Relaxed structures: Cmc21 ZrGeTe4(010) on F-43m CdTe(110)

2 cells of ZrGeTe4(010) on 3 of CdTe(110), with [100] along [1-1-2]; the film is strained by +1.9% and +0.0% in the plane and −0.7% along its normal. The learned potential PET-MAD placed the film on the substrate, for up to three pairs of terminations. DFT then relaxed up to 6 Å on each side of the interface, with the rest of the substrate held and the rest of the film rigid, and the same atoms of each slab alone.

The interface (30 Cd, 12 Ge, 78 Te and 12 Zr atoms), relaxed in r2SCAN+rVV10:
132
Lattice="4.6152 6.5269 0 -9.2304 6.5269 0 0 0 60.48" pbc="T T F"
Te -4.618 5.041 6.71
Te -0.002 5.041 6.71
Te -4.618 11.568 6.71
Cd -2.311 3.733 7.516
Cd 2.304 3.733 7.516
Cd -2.311 10.26 7.516
Cd -4.616 6.459 9.13
Cd -0.001 6.459 9.13
Cd -4.616 12.986 9.13
Te -6.926 8.105 9.258
Te -2.31 8.105 9.258
Te 2.305 8.106 9.258
Cd -2.308 3.264 11.52
Cd 2.308 3.264 11.52
Te -4.615 4.895 11.52
Te 0 4.895 11.52
Cd -2.308 9.79 11.52
Te -4.615 11.422 11.52
Cd 0 0 13.828
Te -2.308 1.632 13.828
Cd -4.615 6.527 13.828
Cd 0 6.527 13.828
Te -6.923 8.159 13.828
Te -2.308 8.159 13.828
Cd -2.308 3.264 16.135
Cd 2.308 3.264 16.135
Te -4.615 4.895 16.135
Te 0 4.895 16.135
Cd -2.308 9.79 16.135
Te -4.615 11.422 16.135
Cd 0 0 18.443
Te -2.308 1.632 18.443
Cd -4.615 6.527 18.443
Cd 0 6.527 18.443
Te -6.923 8.159 18.443
Te -2.308 8.159 18.443
Cd -2.308 3.264 20.75
Cd 2.308 3.263 20.75
Te -4.615 4.895 20.75
Te 0 4.895 20.75
Cd -2.308 9.79 20.75
Te -4.615 11.422 20.75
Cd 0 0 23.058
Te -2.308 1.632 23.058
Cd -4.615 6.527 23.058
Cd 0 6.527 23.058
Te -6.923 8.159 23.058
Te -2.308 8.159 23.058
Cd -2.306 3.301 25.326
Te -4.668 4.83 25.291
Te 0.036 4.872 25.336
Te -4.622 11.364 25.338
Cd -6.915 9.699 25.464
Cd -2.344 9.661 25.505
Cd -0.058 0.472 27.086
Cd -4.524 6.904 27.101
Cd -0.011 7.004 27.106
Te -2.345 1.901 27.709
Te -6.874 8.181 27.832
Te -2.307 8.289 27.962
Te 0.206 2.73 30.375
Te 2.637 5.829 30.425
Te 0.604 7.307 31.529
Te -1.781 4.076 31.677
Te -7.936 6.005 31.941
Te -5.63 9.254 31.949
Zr -1.214 1.242 32.522
Zr 1.089 4.509 32.54
Te -5.121 3.999 33.571
Te -2.811 7.272 33.57
Ge -6.452 7.393 33.708
Ge -4.143 10.658 33.698
Ge -3.008 2.508 34.382
Ge -0.701 5.785 34.384
Te 0.667 2.356 34.544
Te 2.981 5.625 34.546
Zr -4.677 6.136 35.6
Zr -2.37 9.402 35.604
Te -2.186 4.381 36.132
Te 0.122 7.645 36.132
Te -7.513 5.696 36.479
Te -5.206 8.959 36.479
Te -5.551 4.303 37.788
Te -3.243 7.567 37.788
Te -0.949 1.021 38.374
Te 1.358 4.285 38.374
Te -2.899 2.437 39.684
Te -0.592 5.7 39.684
Te -6.802 7.639 40.031
Te -4.495 10.902 40.031
Zr -0.071 2.857 40.554
Zr 2.236 6.121 40.554
Te -3.975 5.648 41.642
Te -1.668 8.912 41.642
Ge -7.63 5.787 41.785
Ge -5.322 9.05 41.785
Ge -1.859 4.164 42.447
Ge 0.448 7.427 42.447
Te -0.523 0.738 42.59
Te 1.784 4.001 42.59
Zr -5.833 4.502 43.676
Zr -3.525 7.766 43.676
Te -3.339 2.749 44.2
Te -1.032 6.013 44.2
Te -6.359 7.327 44.547
Te -4.052 10.591 44.547
Te -4.397 5.935 45.856
Te -2.089 9.198 45.856
Te 0.205 2.653 46.442
Te 2.512 5.916 46.442
Te -1.745 4.069 47.752
Te 0.562 7.332 47.752
Te -7.956 6.007 48.099
Te -5.648 9.271 48.099
Zr -1.225 1.226 48.622
Zr 1.083 4.489 48.622
Te -5.124 3.994 49.67
Te -2.816 7.257 49.67
Ge -6.474 7.405 49.837
Ge -4.166 10.669 49.837
Ge -3.014 2.504 50.496
Ge -0.707 5.767 50.496
Te 0.644 2.358 50.651
Te 2.952 5.621 50.651
Zr -4.69 6.136 51.699
Zr -2.382 9.4 51.699
Te -2.173 4.357 52.245
Te 0.135 7.621 52.245
Te -7.516 5.691 52.608
Te -5.208 8.954 52.608
Te -5.514 4.268 53.818
Te -3.206 7.531 53.818

The strained slab of Cmc21 ZrGeTe4(010) alone (12 Ge, 48 Te and 12 Zr atoms), relaxed in r2SCAN+rVV10:
72
Lattice="4.6152 6.5269 0 -9.2304 6.5269 0 0 0 38.4" pbc="T T F"
Te 0.254 2.651 7.454
Te 2.562 5.914 7.454
Te -1.736 4.059 8.675
Te 0.571 7.322 8.675
Te -7.952 6.005 9.04
Te -5.645 9.268 9.04
Zr -1.22 1.245 9.604
Zr 1.088 4.509 9.604
Te -5.122 4.004 10.655
Te -2.815 7.268 10.655
Ge -6.461 7.398 10.794
Ge -4.154 10.662 10.794
Ge -3.008 2.514 11.463
Ge -0.701 5.777 11.463
Te 0.66 2.363 11.626
Te 2.968 5.627 11.626
Zr -4.679 6.137 12.683
Zr -2.371 9.4 12.683
Te -2.185 4.379 13.209
Te 0.123 7.643 13.209
Te -7.513 5.694 13.556
Te -5.205 8.957 13.556
Te -5.55 4.301 14.865
Te -3.243 7.565 14.865
Te -0.949 1.019 15.451
Te 1.359 4.283 15.451
Te -2.899 2.435 16.761
Te -0.591 5.698 16.761
Te -6.802 7.637 17.108
Te -4.494 10.901 17.108
Zr -0.071 2.856 17.631
Zr 2.237 6.119 17.631
Te -3.975 5.646 18.719
Te -1.667 8.91 18.719
Ge -7.629 5.785 18.862
Ge -5.322 9.048 18.862
Ge -1.859 4.162 19.523
Ge 0.449 7.426 19.523
Te -0.523 0.736 19.667
Te 1.785 4 19.667
Zr -5.833 4.5 20.753
Zr -3.525 7.764 20.753
Te -3.339 2.748 21.277
Te -1.031 6.011 21.277
Te -6.359 7.325 21.624
Te -4.051 10.589 21.624
Te -4.397 5.933 22.933
Te -2.089 9.197 22.933
Te 0.205 2.651 23.519
Te 2.513 5.915 23.519
Te -1.745 4.067 24.829
Te 0.563 7.33 24.829
Te -7.955 6.005 25.176
Te -5.648 9.269 25.176
Zr -1.224 1.224 25.699
Zr 1.083 4.487 25.699
Te -5.123 3.992 26.748
Te -2.816 7.256 26.748
Ge -6.473 7.404 26.914
Ge -4.166 10.667 26.914
Ge -3.014 2.502 27.573
Ge -0.706 5.766 27.573
Te 0.645 2.356 27.728
Te 2.953 5.619 27.728
Zr -4.689 6.134 28.776
Zr -2.382 9.398 28.776
Te -2.172 4.356 29.322
Te 0.135 7.619 29.322
Te -7.516 5.689 29.684
Te -5.208 8.953 29.684
Te -5.513 4.266 30.895
Te -3.206 7.53 30.895
